Relaxed structures from a DFT study of Te on S's site at the I2 stacking fault on (0001) in CdS (P63mc)

They can include metastable forms and reference structures, such as a clean host or a free molecule. Learned potentials proposed many of the starting structures, and made any amorphous part.

A guest at one site (Cd96S95Te), relaxed in r2SCAN:
192
Lattice="12.4917 -7.2121 0 0 14.4242 0 -2.082 -1.202 27.0713" pbc="T T T"
Cd 10.429 -3.617 0.002
Cd 8.371 -0.021 0.007
Cd 12.488 0.048 0.006
Cd 6.226 3.595 0.002
Cd 10.37 3.579 0.006
Cd 8.285 7.192 0.006
Cd 4.167 7.261 0.007
Cd 2.082 10.841 0.002
Cd 6.286 10.792 0.006
Cd 4.342 -0.103 0.075
Cd 2.082 3.813 0.076
Cd 12.313 7.109 0.076
S 6.254 -3.61 2.554
S 10.416 -3.609 2.552
S -0.033 -0.019 2.608
S 4.197 -0.019 2.608
S 8.336 -0.004 2.555
S 2.082 3.644 2.608
S 6.24 3.603 2.552
S 10.402 3.602 2.554
S 0 7.222 2.554
S 4.164 7.222 2.555
S 8.32 7.208 2.554
S 2.082 10.825 2.552
Cd 2.082 1.202 3.338
Cd 10.385 -6.003 3.413
Cd 4.17 -2.428 3.413
Cd 8.334 -2.407 3.387
Cd 6.27 1.209 3.413
Cd 10.41 1.203 3.395
Cd -0.018 4.826 3.413
Cd 4.182 4.826 3.413
Cd 8.322 4.805 3.387
Cd 2.082 8.421 3.387
Cd 6.246 8.415 3.395
Cd -0.006 11.996 3.413
S 8.328 -2.404 5.935
S 2.082 1.202 5.904
S 10.41 1.203 5.941
S 8.328 4.809 5.935
S 2.082 8.415 5.935
S 6.247 8.415 5.941
S 10.403 -6.006 5.955
S 4.165 -2.412 5.955
S 6.253 1.206 5.955
S -0.007 4.813 5.955
S 4.171 4.813 5.955
S 0 12.012 5.955
Cd 6.252 -3.607 6.778
Cd 10.404 -3.603 6.783
Cd 0.007 0.004 6.755
Cd 4.157 0.004 6.755
Cd 8.333 -0.004 6.775
Cd 2.082 3.598 6.755
Cd 6.252 3.61 6.782
Cd 10.404 3.605 6.778
Cd 0.002 7.218 6.778
Cd 4.163 7.219 6.775
Cd 8.324 7.208 6.778
Cd 2.082 10.812 6.783
S 6.248 -3.606 9.323
S 10.41 -3.606 9.326
S 0.002 0.002 9.306
S 4.161 0.001 9.306
S 8.33 -0.001 9.32
S 2.082 3.604 9.306
S 6.247 3.607 9.326
S 10.408 3.607 9.323
S 0.001 7.214 9.323
S 4.163 7.215 9.32
S 8.328 7.21 9.323
S 2.082 10.819 9.326
Cd 10.414 -6.013 10.144
Cd 4.165 -2.399 10.145
Cd 2.082 1.202 10.143
Cd 6.243 1.198 10.141
Cd 10.41 1.203 10.149
Cd 0.005 4.807 10.145
Cd 4.159 4.808 10.141
Cd 6.246 8.414 10.149
Cd -0.001 12.026 10.144
Cd 8.329 -2.403 10.153
Cd 8.328 4.808 10.157
Cd 2.083 8.415 10.153
S 10.412 -6.012 12.693
S 4.165 -2.402 12.694
S 8.331 -2.403 12.698
S 2.081 1.202 12.691
S 6.245 1.199 12.689
S 10.408 1.204 12.695
S 0.002 4.808 12.694
S 4.16 4.809 12.689
S 8.327 4.808 12.703
S 2.084 8.417 12.698
S 6.246 8.412 12.695
S 0 12.024 12.693
Cd 8.329 -4.809 13.521
Cd 2.083 -1.201 13.527
Cd 6.248 -1.203 13.528
Cd 10.414 -1.2 13.527
Cd 0.001 2.405 13.527
Cd 4.165 2.405 13.517
Cd 8.323 2.401 13.527
Cd 2.082 6.013 13.528
Cd 6.241 6.008 13.527
Cd 10.411 6.011 13.532
Cd 0 9.618 13.521
Cd 4.168 9.619 13.527
S 8.325 -4.806 16.067
S 2.084 -1.202 16.076
S 6.251 -1.205 16.074
S 10.411 -1.196 16.074
S 0.001 2.406 16.076
S 4.167 2.406 16.064
S 8.322 2.401 16.074
S 2.082 6.017 16.074
S 6.24 6.007 16.074
S 10.408 6.01 16.079
S 0 9.614 16.067
S 4.17 9.615 16.074
Cd 6.248 -3.606 16.916
Cd 10.405 -3.601 16.897
Cd 0.001 0.001 16.909
Cd 4.171 0.004 16.896
Cd 8.329 0 16.917
Cd 2.089 3.611 16.896
Cd 6.244 3.605 16.915
Cd 10.408 3.598 16.897
Cd 0.001 7.214 16.916
Cd 4.164 7.213 16.917
Cd 8.32 7.215 16.897
Cd 2.083 10.812 16.897
S 10.393 -3.595 19.442
S 4.181 0.01 19.442
S 2.099 3.617 19.442
S 10.409 3.586 19.443
S 8.31 7.222 19.443
S 2.083 10.799 19.442
S 6.248 -3.606 19.462
S 0 0.001 19.458
S 8.328 0 19.463
S 6.244 3.605 19.462
S 0 7.214 19.462
S 4.164 7.213 19.463
Cd 2.105 -1.215 20.231
Cd 0 2.431 20.231
Cd 10.387 5.997 20.231
Cd 8.329 -4.808 20.302
Cd 6.248 -1.204 20.296
Cd 10.411 -1.199 20.296
Cd 4.163 2.404 20.302
Cd 8.324 2.404 20.296
Cd 2.081 6.014 20.296
Cd 6.244 6.008 20.296
Cd 0 9.618 20.302
Cd 4.167 9.616 20.296
S 2.122 -1.224 22.774
S 6.249 -1.209 22.843
S 10.415 -1.195 22.843
S 0 2.45 22.774
S 8.32 2.405 22.843
S 2.077 6.017 22.843
S 6.243 6.003 22.843
S 10.371 5.988 22.774
S 4.171 9.618 22.843
S 8.338 -4.813 22.85
S 4.154 2.399 22.851
S 0 9.628 22.85
Cd 0 0 23.43
Cd 6.254 -3.61 23.683
Cd 10.418 -3.602 23.679
Cd 4.163 -0.008 23.679
Cd 8.328 0 23.666
Cd 2.074 3.61 23.679
Cd 6.238 3.602 23.684
Cd 10.403 3.612 23.679
Cd 0 7.222 23.683
Cd 4.164 7.213 23.666
Cd 8.329 7.204 23.679
Cd 2.089 10.824 23.679
S 6.264 -3.616 26.234
S 10.38 -3.545 26.229
Te 0 0 26.213
S 4.232 -0.005 26.229
S 8.328 0 26.215
S 6.228 3.596 26.234
S 10.371 3.55 26.229
S 2.112 3.668 26.229
S 0 7.233 26.234
S 4.164 7.212 26.215
S 8.26 7.207 26.229
S 2.12 10.762 26.229
